Relaxed surfaces of BaAu2 (P6/mmm)

Miller indices refer to the conventional cell with roughly a = 4.8 Å, c = 4.1 Å. A slab's termination, or an adsorbate's site, needn't be the most stable one. Unless it was free, the lattice is the bulk crystal's, which may come from another functional.

A (10-11) slab with NH2 added as an adsorbate (12 Au, 6 Ba, 2 H and 1 N atoms), relaxed in RPBE with the first 10 atoms held:
21
Lattice="2.4741 6.0855 0 -7.4222 6.0855 0 0 0 22.8995" pbc="T T F"
Au -4.948 6.75 6.842
Au 0 6.75 6.842
Ba 0 3.012 7.283
Ba -2.474 9.097 7.283
Au -2.474 5.518 7.601
Au -4.948 11.604 7.601
Au -2.474 3.59 9.711
Au -4.948 9.675 9.711
Ba -4.948 6.136 10.2
Ba 0 6.136 10.2
Au -2.487 8.65 10.695
Au 0.014 2.609 10.756
Au -2.423 6.495 12.539
Au -0.141 0.694 12.813
Au -4.991 5.884 13.445
Ba -4.682 9.275 13.449
Ba -2.787 3.044 13.5
Au -0.021 5.389 13.512
N -2.518 8.994 15.062
H -2.56 8.082 15.537
H -2.511 9.676 15.831

A (10-11) slab with NH2 added as an adsorbate (12 Au, 6 Ba, 2 H and 1 N atoms), relaxed in RPBE with the first 10 atoms held:
21
Lattice="2.4741 6.0855 0 -7.4222 6.0855 0 0 0 22.8995" pbc="T T F"
Au -4.948 6.75 6.842
Au 0 6.75 6.842
Ba 0 3.012 7.283
Ba -2.474 9.097 7.283
Au -2.474 5.518 7.601
Au -4.948 11.604 7.601
Au -2.474 3.59 9.711
Au -4.948 9.675 9.711
Ba -4.948 6.136 10.2
Ba 0 6.136 10.2
Au -2.469 8.68 10.681
Au 0.013 2.567 10.772
Au -0.303 0.563 12.748
Au -2.47 6.732 12.76
Ba -4.971 9.258 13.122
Ba -2.499 3.134 13.303
Au -5.073 5.688 13.442
Au 0.044 5.45 13.929
N -1.216 4.254 15.359
H -1.698 4.976 15.906
H -0.576 3.817 16.032

A (10-11) slab (12 Au and 6 Ba atoms), relaxed in RPBE with the first 10 atoms held:
18
Lattice="2.4741 6.0855 0 -7.4222 6.0855 0 0 0 22.8995" pbc="T T F"
Au -4.948 6.75 6.842
Au 0 6.75 6.842
Ba 0 3.012 7.283
Ba -2.474 9.097 7.283
Au -2.474 5.518 7.601
Au -4.948 11.604 7.601
Au -2.474 3.59 9.711
Au -4.948 9.675 9.711
Ba -4.948 6.136 10.2
Ba 0 6.136 10.2
Au -0.003 2.595 10.677
Au -2.475 8.68 10.675
Au 0.006 0.686 12.795
Au -2.474 6.771 12.782
Ba -2.471 3.193 13.119
Ba -4.943 9.284 13.113
Au 0.005 5.571 13.55
Au -4.943 5.554 13.559
